Relaxed structures from a DFT study of In on Si's site at the Si core of the basal 30° Shockley partial in SiC (P63mc)

They can include metastable forms and reference structures, such as a clean host or a free molecule. Learned potentials proposed many of the starting structures, and made any amorphous part.

The defect in the perfect supercell (C448InSi447, charge +2, net moment 1 μB), relaxed in r2SCAN:
896
Lattice="18.6574 -20.1532 -1.5388 18.6574 20.1532 1.5388 0 0 12.3107" pbc="T T T"
Si 17.766 -17.615 0
C 17.767 -15.725 -0.001
Si 15.99 -15.108 -0.001
Si 21.325 -15.106 -0.001
C 15.991 -13.221 0
C 21.324 -13.22 0
Si 14.214 -12.593 -0.001
Si 19.546 -12.59 -0.001
Si 24.877 -12.593 -0.001
C 14.215 -10.699 0
C 19.546 -10.697 0
C 24.876 -10.699 0
Si 10.663 -10.079 0
Si 15.992 -10.074 0.001
Si 21.323 -10.074 0.001
Si 26.653 -10.077 0.001
C 10.664 -8.19 -0.001
C 15.993 -8.187 0
C 21.323 -8.187 0
C 26.653 -8.189 0
Si 7.114 -7.564 -0.001
Si 12.441 -7.558 0
Si 17.77 -7.556 0
Si 23.1 -7.556 0.001
Si 28.429 -7.559 0.001
C 7.119 -5.67 -0.004
C 12.441 -5.664 -0.001
C 17.77 -5.662 0
C 23.099 -5.662 0
C 28.428 -5.664 0.001
Si 5.343 -5.047 -0.004
Si 10.665 -5.04 -0.002
Si 15.993 -5.038 -0.001
Si 21.322 -5.038 0
Si 26.651 -5.039 0
Si 31.98 -5.041 0.001
C 5.375 -3.157 -0.018
C 10.668 -3.152 -0.001
C 15.994 -3.151 0
C 21.323 -3.151 0
C 26.651 -3.151 0.001
C 31.977 -3.151 0.001
Si 3.6 -2.524 -0.011
Si 8.893 -2.519 -0.003
Si 14.218 -2.519 -0.001
Si 19.546 -2.519 0
Si 24.874 -2.519 0
Si 30.2 -2.519 0.002
C 3.558 -0.624 0.002
C 8.888 -0.625 -0.001
C 14.216 -0.626 0
C 19.546 -0.626 0
C 24.876 -0.626 0.001
C 30.205 -0.625 0.001
C 35.538 -0.622 -0.002
Si 5.336 0.003 0
Si 10.665 0 0
Si 15.993 -0.002 0.001
Si 21.323 -0.002 0.001
Si 26.652 -0.001 0.002
Si 31.981 0.002 0.002
C 18.536 16.907 1.332
Si 18.65 -20.102 1.545
Si 20.435 -17.616 1.54
C 15.103 -15.736 1.539
C 20.435 -15.726 1.539
Si 18.655 -15.106 1.539
C 13.326 -13.226 1.539
C 18.657 -13.219 1.539
C 23.99 -13.222 1.54
Si 16.879 -12.59 1.538
Si 22.212 -12.591 1.539
C 11.55 -10.702 1.539
C 16.88 -10.697 1.539
C 22.212 -10.698 1.539
Si 13.327 -10.076 1.539
Si 18.658 -10.074 1.54
Si 23.989 -10.075 1.54
C 8 -8.194 1.538
C 13.328 -8.188 1.538
C 18.658 -8.186 1.539
C 23.988 -8.187 1.539
C 29.317 -8.19 1.54
Si 9.777 -7.56 1.539
Si 15.105 -7.556 1.539
Si 20.435 -7.556 1.54
Si 25.764 -7.557 1.54
C 9.779 -5.666 1.538
C 15.105 -5.663 1.539
C 20.434 -5.662 1.539
C 25.764 -5.663 1.539
C 31.093 -5.665 1.54
Si 8.002 -5.042 1.537
Si 13.329 -5.039 1.538
Si 18.658 -5.038 1.538
Si 23.987 -5.039 1.539
Si 29.315 -5.04 1.539
C 8.01 -3.154 1.538
C 13.33 -3.151 1.539
C 18.658 -3.151 1.539
C 23.987 -3.151 1.539
C 29.314 -3.151 1.54
Si 6.235 -2.52 1.536
Si 11.554 -2.519 1.538
Si 16.882 -2.519 1.538
Si 22.21 -2.519 1.539
Si 27.538 -2.519 1.539
Si 32.864 -2.518 1.541
C 6.224 -0.625 1.537
C 11.552 -0.625 1.539
C 16.881 -0.626 1.539
C 22.211 -0.626 1.539
C 27.54 -0.625 1.54
C 32.87 -0.624 1.54
C 0.886 -0.397 1.536
Si 8 0.001 1.539
Si 13.329 -0.001 1.539
Si 18.658 -0.002 1.54
Si 23.988 -0.001 1.54
Si 29.317 0 1.54
Si 34.649 0.001 1.541
Si 2.676 0.05 1.536
C 2.685 1.929 1.537
C 7.998 1.889 1.538
C 13.328 1.886 1.539
C 18.658 1.886 1.539
C 23.988 1.886 1.539
C 29.318 1.888 1.539
C 34.649 1.891 1.539
Si 4.455 2.54 1.538
Si 9.775 2.519 1.539
Si 15.105 2.517 1.539
Si 20.435 2.517 1.54
Si 25.765 2.518 1.54
Si 31.095 2.521 1.54
C 4.45 4.429 1.538
C 9.774 4.413 1.539
C 15.103 4.411 1.539
C 20.434 4.41 1.539
C 25.765 4.412 1.539
C 31.095 4.414 1.539
Si 7.997 5.039 1.538
Si 13.326 5.035 1.538
Si 18.657 5.033 1.538
Si 23.988 5.035 1.538
Si 29.318 5.038 1.538
C 7.996 6.927 1.539
C 13.326 6.923 1.54
C 18.657 6.921 1.539
C 23.989 6.922 1.539
C 29.319 6.925 1.539
Si 11.549 7.556 1.539
Si 16.88 7.551 1.539
Si 22.212 7.552 1.538
Si 27.542 7.555 1.538
C 11.549 9.45 1.54
C 16.88 9.446 1.54
C 22.213 9.446 1.539
C 27.543 9.449 1.538
Si 13.325 10.072 1.54
Si 18.658 10.067 1.54
Si 23.992 10.066 1.537
C 13.324 11.961 1.54
C 18.657 11.956 1.538
C 23.995 11.952 1.534
Si 15.101 12.589 1.541
Si 20.438 12.586 1.538
C 15.101 14.486 1.539
C 20.437 14.482 1.537
Si 18.644 15.072 1.516
Si 16.845 17.636 1.518
C 18.646 -18.223 1.555
Si 17.762 -17.611 3.087
C 17.764 -15.723 3.083
Si 15.988 -15.107 3.078
Si 21.323 -15.108 3.077
C 15.99 -13.221 3.078
C 21.324 -13.221 3.078
Si 14.214 -12.592 3.077
Si 19.546 -12.59 3.077
Si 24.877 -12.593 3.078
C 14.215 -10.699 3.078
C 19.546 -10.697 3.078
C 24.877 -10.699 3.078
Si 10.663 -10.079 3.078
Si 15.992 -10.075 3.078
Si 21.324 -10.074 3.079
Si 26.653 -10.077 3.079
C 10.664 -8.19 3.078
C 15.993 -8.187 3.078
C 21.323 -8.187 3.078
C 26.653 -8.189 3.078
Si 7.114 -7.564 3.079
Si 12.441 -7.558 3.078
Si 17.77 -7.556 3.078
Si 23.1 -7.556 3.079
Si 28.429 -7.559 3.079
C 7.119 -5.67 3.079
C 12.441 -5.664 3.077
C 17.77 -5.662 3.078
C 23.099 -5.662 3.078
C 28.428 -5.664 3.078
Si 5.343 -5.048 3.077
Si 10.665 -5.04 3.077
Si 15.993 -5.038 3.077
Si 21.322 -5.038 3.077
Si 26.651 -5.039 3.078
Si 31.98 -5.041 3.079
C 5.371 -3.157 3.089
C 10.668 -3.152 3.078
C 15.994 -3.151 3.078
C 21.323 -3.151 3.078
C 26.651 -3.151 3.078
C 31.976 -3.152 3.08
Si 3.595 -2.524 3.082
Si 8.893 -2.519 3.078
Si 14.218 -2.519 3.077
Si 19.546 -2.519 3.077
Si 24.874 -2.519 3.078
Si 30.2 -2.519 3.078
C 3.556 -0.625 3.072
C 8.887 -0.625 3.077
C 14.216 -0.626 3.078
C 19.546 -0.626 3.078
C 24.875 -0.626 3.078
C 30.204 -0.625 3.079
C 35.537 -0.624 3.082
Si 5.334 0.003 3.076
Si 10.665 -0.001 3.078
Si 15.993 -0.002 3.078
Si 21.323 -0.002 3.079
Si 26.652 -0.001 3.079
Si 31.981 0.002 3.079
C 5.334 1.892 3.076
C 10.663 1.887 3.077
C 15.993 1.886 3.078
C 21.323 1.886 3.078
C 26.653 1.887 3.078
C 31.983 1.889 3.078
Si 7.111 2.522 3.079
Si 12.44 2.518 3.078
Si 17.77 2.517 3.078
Si 23.1 2.517 3.078
Si 28.429 2.519 3.078
Si 33.76 2.523 3.079
C 7.11 4.416 3.078
C 12.438 4.412 3.078
C 17.769 4.41 3.078
C 23.1 4.411 3.078
C 28.43 4.413 3.078
Si 5.334 5.045 3.078
Si 10.661 5.037 3.077
Si 15.992 5.034 3.077
Si 21.323 5.034 3.077
Si 26.653 5.036 3.077
Si 31.983 5.04 3.077
C 10.661 6.925 3.078
C 15.992 6.922 3.078
C 21.323 6.922 3.078
C 26.654 6.924 3.078
Si 8.884 7.558 3.077
Si 14.214 7.553 3.078
Si 19.546 7.551 3.078
Si 24.877 7.553 3.077
Si 30.207 7.557 3.077
C 14.214 9.448 3.079
C 19.547 9.445 3.079
C 24.878 9.446 3.078
C 8.884 9.452 3.078
Si 10.661 10.075 3.079
Si 15.991 10.069 3.079
Si 21.325 10.068 3.079
Si 26.655 10.071 3.078
C 15.99 11.958 3.079
C 21.327 11.957 3.078
Si 12.436 12.593 3.079
Si 17.766 12.586 3.08
Si 23.116 12.573 3.078
C 17.765 14.482 3.079
C 23.133 14.451 3.076
Si 15.99 15.111 3.079
Si 21.36 15.08 3.076
C 21.55 16.91 3.07
C 15.987 17.001 3.08
In 19.554 17.647 3.086
Si 18.655 -20.148 4.615
C 18.655 -18.26 4.617
Si 20.434 -17.63 4.616
C 15.101 -15.736 4.617
C 20.433 -15.735 4.615
Si 18.656 -15.106 4.617
C 13.326 -13.226 4.617
C 18.658 -13.22 4.618
C 23.989 -13.225 4.617
Si 16.88 -12.591 4.616
Si 22.212 -12.592 4.616
C 11.55 -10.702 4.617
C 16.881 -10.698 4.617
C 22.212 -10.698 4.617
Si 13.327 -10.076 4.617
Si 18.658 -10.074 4.617
Si 23.988 -10.075 4.618
C 8 -8.193 4.618
C 13.328 -8.188 4.616
C 18.658 -8.186 4.616
C 23.988 -8.188 4.617
C 29.317 -8.19 4.617
Si 9.777 -7.56 4.617
Si 15.105 -7.556 4.617
Si 20.435 -7.556 4.617
Si 25.764 -7.557 4.617
C 9.779 -5.665 4.617
C 15.105 -5.663 4.616
C 20.434 -5.662 4.617
C 25.764 -5.663 4.617
C 31.092 -5.666 4.618
Si 8.003 -5.041 4.617
Si 13.329 -5.039 4.616
Si 18.658 -5.038 4.616
Si 23.986 -5.039 4.616
Si 29.314 -5.04 4.617
C 8.011 -3.153 4.62
C 13.33 -3.151 4.617
C 18.658 -3.151 4.617
C 23.987 -3.151 4.617
C 29.313 -3.151 4.618
Si 6.238 -2.518 4.624
Si 11.555 -2.519 4.616
Si 16.882 -2.519 4.616
Si 22.21 -2.519 4.616
Si 27.537 -2.519 4.616
Si 32.849 -2.518 4.626
C 0.884 -0.624 4.613
C 6.223 -0.624 4.616
C 11.552 -0.625 4.616
C 16.881 -0.626 4.617
C 22.211 -0.626 4.617
C 27.54 -0.625 4.617
C 32.867 -0.624 4.619
Si 2.665 0 4.612
Si 8 0.001 4.617
Si 13.329 -0.001 4.617
Si 18.658 -0.002 4.617
Si 23.987 -0.001 4.617
Si 29.316 0 4.618
Si 34.646 0.004 4.619
C 2.664 1.89 4.614
C 7.998 1.888 4.617
C 13.328 1.886 4.616
C 18.658 1.886 4.617
C 23.988 1.886 4.617
C 29.317 1.888 4.617
C 34.646 1.893 4.619
Si 4.443 2.522 4.615
Si 9.775 2.52 4.617
Si 15.105 2.517 4.617
Si 20.435 2.517 4.617
Si 25.764 2.518 4.617
Si 31.094 2.521 4.617
C 4.443 4.417 4.615
C 9.774 4.413 4.617
C 15.104 4.411 4.617
C 20.434 4.41 4.617
C 25.765 4.412 4.616
C 31.095 4.414 4.616
Si 7.997 5.039 4.616
Si 13.326 5.035 4.616
Si 18.657 5.033 4.616
Si 23.988 5.035 4.616
Si 29.318 5.038 4.616
C 7.996 6.927 4.617
C 13.326 6.923 4.617
C 18.657 6.921 4.617
C 23.989 6.922 4.617
C 29.319 6.925 4.617
Si 11.549 7.555 4.616
Si 16.88 7.552 4.616
Si 22.212 7.552 4.616
Si 27.542 7.555 4.616
C 11.549 9.45 4.617
C 16.88 9.446 4.617
C 22.213 9.446 4.617
C 27.543 9.449 4.617
Si 13.325 10.072 4.618
Si 18.658 10.068 4.618
Si 23.992 10.066 4.62
C 13.324 11.961 4.617
C 18.656 11.956 4.619
C 23.995 11.951 4.621
Si 15.101 12.589 4.619
Si 20.436 12.588 4.619
C 15.101 14.486 4.619
C 20.435 14.484 4.616
Si 18.64 15.079 4.646
Si 16.847 17.63 4.648
C 18.537 16.91 4.807
Si 17.768 -17.628 6.155
C 17.768 -15.734 6.155
Si 15.99 -15.111 6.154
Si 21.322 -15.111 6.154
C 15.992 -13.224 6.155
C 21.323 -13.223 6.155
Si 14.215 -12.594 6.155
Si 19.547 -12.589 6.154
Si 24.877 -12.594 6.155
C 14.216 -10.7 6.155
C 19.547 -10.696 6.155
C 24.876 -10.7 6.156
Si 10.663 -10.078 6.156
Si 15.993 -10.075 6.156
Si 21.324 -10.074 6.156
Si 26.653 -10.077 6.156
C 10.664 -8.19 6.155
C 15.993 -8.187 6.155
C 21.323 -8.186 6.155
C 26.652 -8.189 6.156
Si 7.111 -7.56 6.156
Si 12.441 -7.558 6.156
Si 17.77 -7.556 6.156
Si 23.1 -7.556 6.156
Si 28.428 -7.559 6.156
C 7.111 -5.665 6.155
C 12.441 -5.664 6.155
C 17.77 -5.662 6.155
C 23.099 -5.662 6.155
C 28.427 -5.664 6.156
Si 5.333 -5.041 6.153
Si 10.665 -5.04 6.155
Si 15.993 -5.038 6.154
Si 21.322 -5.038 6.155
Si 26.65 -5.039 6.155
Si 31.975 -5.042 6.158
C 5.336 -3.152 6.154
C 10.668 -3.152 6.156
C 15.994 -3.151 6.155
C 21.323 -3.15 6.156
C 26.65 -3.151 6.156
C 31.967 -3.153 6.163
Si 3.558 -2.518 6.152
Si 8.894 -2.519 6.157
Si 14.218 -2.519 6.154
Si 19.546 -2.519 6.155
Si 24.873 -2.519 6.155
Si 30.194 -2.518 6.158
C 3.555 -0.624 6.153
C 8.888 -0.625 6.155
C 14.217 -0.626 6.155
C 19.546 -0.626 6.156
C 24.875 -0.626 6.156
C 30.203 -0.625 6.157
C 35.535 -0.625 6.157
Si 5.333 0.002 6.154
Si 10.665 0 6.156
Si 15.994 -0.002 6.156
Si 21.323 -0.002 6.156
Si 26.651 0 6.156
Si 31.98 0.002 6.158
C 5.331 1.889 6.154
C 10.663 1.887 6.155
C 15.993 1.886 6.155
C 21.323 1.886 6.155
C 26.652 1.887 6.155
C 31.981 1.889 6.156
Si 7.109 2.521 6.155
Si 12.44 2.518 6.156
Si 17.77 2.517 6.156
Si 23.1 2.517 6.156
Si 28.429 2.519 6.156
Si 33.757 2.523 6.157
C 7.108 4.414 6.155
C 12.438 4.412 6.155
C 17.769 4.41 6.155
C 23.1 4.411 6.155
C 28.43 4.413 6.155
Si 5.331 5.04 6.154
Si 10.662 5.037 6.155
Si 15.992 5.034 6.155
Si 21.323 5.034 6.155
Si 26.653 5.036 6.155
Si 31.982 5.04 6.155
C 10.661 6.925 6.156
C 15.991 6.922 6.156
C 21.323 6.921 6.156
C 26.654 6.923 6.156
Si 8.884 7.557 6.155
Si 14.213 7.552 6.155
Si 19.546 7.551 6.155
Si 24.877 7.553 6.156
Si 30.207 7.558 6.155
C 14.212 9.445 6.156
C 19.547 9.445 6.156
C 24.879 9.446 6.157
C 8.884 9.451 6.156
Si 10.661 10.074 6.157
Si 15.989 10.065 6.157
Si 21.325 10.069 6.157
Si 26.656 10.072 6.157
C 15.984 11.951 6.158
C 21.324 11.958 6.156
Si 12.436 12.592 6.157
Si 17.761 12.571 6.167
Si 23.103 12.59 6.156
C 17.751 14.45 6.18
C 23.103 14.486 6.153
Si 15.983 15.106 6.163
Si 21.323 15.111 6.152
C 15.953 16.996 6.181
C 21.323 17.002 6.151
Si 19.535 17.632 6.184
Si 18.655 -20.147 7.694
C 18.655 -18.259 7.692
Si 20.434 -17.629 7.694
C 15.101 -15.736 7.693
C 20.433 -15.735 7.693
Si 18.656 -15.106 7.69
C 13.326 -13.226 7.694
C 18.658 -13.22 7.692
C 23.989 -13.225 7.694
Si 16.88 -12.591 7.693
Si 22.212 -12.592 7.693
C 11.551 -10.702 7.694
C 16.881 -10.698 7.694
C 22.212 -10.698 7.694
Si 13.328 -10.076 7.695
Si 18.658 -10.074 7.695
Si 23.988 -10.075 7.695
C 7.998 -8.191 7.694
C 13.328 -8.188 7.694
C 18.658 -8.186 7.694
C 23.988 -8.188 7.694
C 29.316 -8.191 7.695
Si 9.776 -7.559 7.694
Si 15.105 -7.556 7.694
Si 20.435 -7.556 7.695
Si 25.764 -7.557 7.695
C 9.776 -5.664 7.693
C 15.106 -5.663 7.694
C 20.434 -5.662 7.694
C 25.764 -5.663 7.695
C 31.088 -5.667 7.696
Si 7.999 -5.04 7.692
Si 13.329 -5.039 7.693
Si 18.658 -5.038 7.693
Si 23.986 -5.039 7.694
Si 29.311 -5.04 7.695
C 8.001 -3.151 7.693
C 13.331 -3.151 7.694
C 18.658 -3.15 7.694
C 23.987 -3.151 7.695
C 29.309 -3.152 7.696
Si 6.224 -2.519 7.691
Si 11.556 -2.519 7.693
Si 16.882 -2.519 7.694
Si 22.21 -2.519 7.694
Si 27.534 -2.519 7.695
Si 32.86 -2.519 7.695
C 0.889 -0.622 7.693
C 6.221 -0.625 7.693
C 11.553 -0.625 7.694
C 16.881 -0.626 7.694
C 22.211 -0.626 7.695
C 27.539 -0.625 7.695
C 32.869 -0.625 7.695
Si 2.667 0.003 7.693
Si 7.999 0.001 7.694
Si 13.329 -0.001 7.695
Si 18.658 -0.002 7.695
Si 23.987 -0.001 7.695
Si 29.315 0.001 7.696
Si 34.646 0.003 7.695
C 2.665 1.891 7.693
C 7.997 1.888 7.693
C 13.328 1.886 7.694
C 18.658 1.886 7.694
C 23.988 1.886 7.694
C 29.316 1.888 7.695
C 34.647 1.89 7.694
Si 4.443 2.522 7.694
Si 9.774 2.519 7.694
Si 15.105 2.517 7.695
Si 20.435 2.517 7.695
Si 25.764 2.518 7.695
Si 31.093 2.521 7.695
C 4.442 4.416 7.693
C 9.773 4.413 7.694
C 15.104 4.411 7.694
C 20.434 4.41 7.694
C 25.765 4.412 7.694
C 31.094 4.415 7.694
Si 7.996 5.038 7.693
Si 13.327 5.035 7.694
Si 18.657 5.033 7.694
Si 23.988 5.035 7.694
Si 29.317 5.038 7.693
C 7.996 6.926 7.694
C 13.326 6.923 7.695
C 18.658 6.921 7.695
C 23.989 6.922 7.695
C 29.319 6.926 7.694
Si 11.549 7.555 7.694
Si 16.88 7.551 7.694
Si 22.212 7.552 7.694
Si 27.542 7.555 7.694
C 11.548 9.449 7.695
C 16.88 9.445 7.695
C 22.213 9.447 7.695
C 27.543 9.45 7.695
Si 13.325 10.071 7.696
Si 18.66 10.063 7.697
Si 23.99 10.072 7.695
C 18.659 11.949 7.699
C 13.322 11.959 7.696
C 23.99 11.961 7.694
Si 15.099 12.587 7.697
Si 20.435 12.588 7.695
C 15.093 14.482 7.7
C 20.433 14.485 7.693
Si 18.653 15.103 7.698
C 18.647 16.994 7.722
Si 16.87 17.634 7.7
Si 17.762 -17.61 9.224
C 17.764 -15.722 9.226
Si 15.988 -15.107 9.23
Si 21.323 -15.108 9.231
C 15.99 -13.221 9.233
C 21.324 -13.221 9.232
Si 14.214 -12.592 9.232
Si 19.546 -12.59 9.232
Si 24.877 -12.593 9.231
C 14.215 -10.699 9.233
C 19.546 -10.697 9.233
C 24.877 -10.699 9.233
Si 10.663 -10.078 9.233
Si 15.993 -10.075 9.233
Si 21.323 -10.074 9.233
Si 26.653 -10.077 9.234
C 10.664 -8.19 9.232
C 15.993 -8.187 9.233
C 21.323 -8.187 9.233
C 26.652 -8.189 9.233
Si 7.111 -7.56 9.233
Si 12.441 -7.558 9.233
Si 17.77 -7.556 9.233
Si 23.1 -7.556 9.234
Si 28.428 -7.559 9.235
C 7.111 -5.665 9.232
C 12.441 -5.664 9.232
C 17.77 -5.662 9.233
C 23.099 -5.662 9.233
C 28.427 -5.664 9.235
Si 5.334 -5.041 9.231
Si 10.665 -5.04 9.23
Si 15.993 -5.038 9.232
Si 21.322 -5.038 9.232
Si 26.65 -5.039 9.233
Si 31.975 -5.042 9.233
C 5.337 -3.152 9.23
C 10.669 -3.151 9.231
C 15.994 -3.151 9.233
C 21.323 -3.151 9.233
C 26.65 -3.151 9.235
C 31.969 -3.153 9.23
Si 3.561 -2.518 9.23
Si 8.894 -2.518 9.227
Si 14.218 -2.519 9.232
Si 19.546 -2.519 9.233
Si 24.873 -2.519 9.233
Si 30.195 -2.518 9.233
C 3.556 -0.624 9.232
C 8.888 -0.625 9.231
C 14.217 -0.626 9.233
C 19.546 -0.626 9.233
C 24.875 -0.626 9.234
C 30.203 -0.625 9.234
C 35.535 -0.624 9.233
Si 5.334 0.002 9.232
Si 10.665 0 9.233
Si 15.994 -0.002 9.234
Si 21.323 -0.002 9.234
Si 26.651 0 9.235
Si 31.98 0.002 9.233
C 5.331 1.889 9.232
C 10.663 1.887 9.232
C 15.993 1.886 9.233
C 21.323 1.886 9.233
C 26.652 1.887 9.233
C 31.981 1.889 9.232
Si 7.109 2.521 9.233
Si 12.44 2.518 9.233
Si 17.77 2.517 9.234
Si 23.1 2.517 9.234
Si 28.429 2.519 9.234
Si 33.757 2.523 9.232
C 7.108 4.415 9.232
C 12.438 4.412 9.233
C 17.769 4.41 9.233
C 23.1 4.41 9.233
C 28.43 4.413 9.233
Si 5.331 5.04 9.232
Si 10.662 5.037 9.232
Si 15.992 5.034 9.232
Si 21.323 5.033 9.232
Si 26.653 5.036 9.232
Si 31.982 5.04 9.232
C 10.661 6.925 9.233
C 15.991 6.921 9.234
C 21.324 6.921 9.233
C 26.654 6.924 9.233
Si 19.547 7.549 9.233
Si 8.884 7.557 9.232
Si 14.214 7.553 9.233
Si 24.877 7.554 9.232
Si 30.207 7.557 9.232
C 14.214 9.447 9.234
C 19.549 9.442 9.234
C 24.878 9.449 9.233
C 8.883 9.451 9.233
Si 10.66 10.074 9.234
Si 15.992 10.067 9.235
Si 21.325 10.07 9.234
Si 26.655 10.073 9.233
C 15.989 11.956 9.234
C 21.324 11.959 9.233
Si 12.434 12.591 9.235
Si 17.767 12.583 9.234
Si 23.102 12.592 9.233
C 17.763 14.478 9.234
C 23.101 14.488 9.232
Si 15.986 15.108 9.234
Si 21.323 15.112 9.231
C 15.98 16.998 9.235
C 21.326 17.002 9.231
Si 19.552 17.639 9.231
C 18.648 16.994 10.745
Si 18.652 -20.099 10.765
C 18.646 -18.222 10.753
Si 20.435 -17.616 10.77
C 15.103 -15.736 10.771
C 20.435 -15.725 10.77
Si 18.655 -15.105 10.768
C 13.326 -13.225 10.772
C 18.657 -13.219 10.771
C 23.989 -13.222 10.77
Si 16.879 -12.59 10.771
Si 22.212 -12.59 10.77
C 11.551 -10.702 10.772
C 16.88 -10.697 10.772
C 22.211 -10.697 10.772
Si 13.327 -10.076 10.772
Si 18.658 -10.074 10.772
Si 23.989 -10.075 10.773
C 8 -8.193 10.77
C 13.328 -8.188 10.771
C 18.658 -8.186 10.772
C 23.988 -8.187 10.772
C 29.317 -8.19 10.773
Si 9.777 -7.56 10.771
Si 15.105 -7.556 10.772
Si 20.435 -7.556 10.772
Si 25.764 -7.557 10.773
C 9.779 -5.665 10.77
C 15.105 -5.663 10.771
C 20.434 -5.662 10.772
C 25.764 -5.663 10.773
C 31.092 -5.666 10.773
Si 8.003 -5.041 10.767
Si 13.329 -5.039 10.77
Si 18.658 -5.038 10.771
Si 23.986 -5.039 10.772
Si 29.314 -5.04 10.773
C 8.012 -3.153 10.765
C 13.33 -3.151 10.771
C 18.658 -3.15 10.772
C 23.987 -3.151 10.773
C 29.314 -3.151 10.774
Si 6.24 -2.518 10.759
Si 11.555 -2.519 10.77
Si 16.882 -2.519 10.771
Si 22.21 -2.519 10.772
Si 27.537 -2.519 10.773
Si 32.849 -2.517 10.767
C 0.886 -0.621 10.773
C 6.224 -0.624 10.769
C 11.552 -0.625 10.771
C 16.881 -0.626 10.772
C 22.211 -0.626 10.772
C 27.54 -0.625 10.773
C 32.868 -0.624 10.772
Si 2.668 0.002 10.774
Si 8.001 0.001 10.771
Si 13.329 -0.001 10.772
Si 18.658 -0.002 10.773
Si 23.987 -0.001 10.773
Si 29.316 0.001 10.774
Si 34.647 0.005 10.771
C 2.665 1.891 10.772
C 7.999 1.889 10.77
C 13.328 1.886 10.772
C 18.658 1.886 10.772
C 23.988 1.886 10.772
C 29.317 1.888 10.772
C 34.646 1.893 10.769
Si 4.444 2.523 10.772
Si 9.776 2.52 10.772
Si 15.105 2.517 10.773
Si 20.435 2.517 10.773
Si 25.764 2.518 10.773
Si 31.094 2.521 10.773
C 4.443 4.417 10.771
C 9.774 4.413 10.771
C 15.104 4.411 10.772
C 20.434 4.41 10.772
C 25.765 4.412 10.772
C 31.095 4.414 10.772
Si 7.997 5.039 10.77
Si 13.326 5.035 10.771
Si 18.657 5.033 10.771
Si 23.988 5.035 10.771
Si 29.318 5.038 10.771
C 7.996 6.927 10.772
C 13.326 6.923 10.772
C 18.657 6.921 10.773
C 23.989 6.922 10.771
C 29.319 6.926 10.772
Si 11.549 7.555 10.772
Si 16.88 7.551 10.772
Si 22.212 7.552 10.771
Si 27.542 7.555 10.771
C 11.548 9.449 10.773
C 16.88 9.445 10.773
C 22.213 9.447 10.772
C 27.544 9.45 10.771
Si 13.325 10.071 10.773
Si 18.66 10.063 10.772
Si 23.99 10.072 10.772
C 13.323 11.96 10.773
C 18.66 11.95 10.769
C 23.99 11.961 10.771
Si 15.099 12.586 10.772
Si 20.436 12.588 10.772
C 15.094 14.482 10.77
C 20.434 14.485 10.771
Si 18.655 15.104 10.767
Si 16.871 17.636 10.767
C 5.335 1.892 12.31
C 10.663 1.887 12.31
C 15.993 1.886 12.311
C 21.323 1.886 12.311
C 26.653 1.887 12.311
C 31.983 1.889 12.311
Si 7.112 2.522 12.31
Si 12.44 2.518 12.311
Si 17.77 2.517 12.311
Si 23.1 2.517 12.311
Si 28.429 2.519 12.312
Si 33.76 2.523 12.311
C 7.11 4.416 12.31
C 12.438 4.412 12.311
C 17.769 4.41 12.311
C 23.1 4.411 12.311
C 28.43 4.413 12.311
Si 5.334 5.045 12.308
Si 10.662 5.037 12.31
Si 15.992 5.034 12.31
Si 21.323 5.034 12.31
Si 26.653 5.036 12.31
Si 31.983 5.04 12.31
C 10.661 6.925 12.311
C 15.991 6.922 12.311
C 21.323 6.922 12.311
C 26.654 6.924 12.31
Si 8.884 7.558 12.31
Si 14.214 7.552 12.311
Si 19.546 7.551 12.311
Si 24.877 7.553 12.309
Si 30.207 7.557 12.31
C 14.212 9.446 12.312
C 19.547 9.445 12.312
C 24.879 9.446 12.309
C 8.884 9.452 12.311
Si 10.661 10.074 12.312
Si 15.989 10.065 12.312
Si 21.325 10.069 12.311
Si 26.656 10.072 12.31
C 15.985 11.951 12.311
C 21.325 11.958 12.31
Si 12.436 12.592 12.312
Si 17.763 12.57 12.303
Si 23.103 12.589 12.31
C 17.752 14.453 12.287
C 23.103 14.486 12.31
Si 15.982 15.105 12.306
Si 21.324 15.111 12.31
C 15.959 16.995 12.289
C 21.327 17.002 12.309
Si 19.546 17.637 12.277
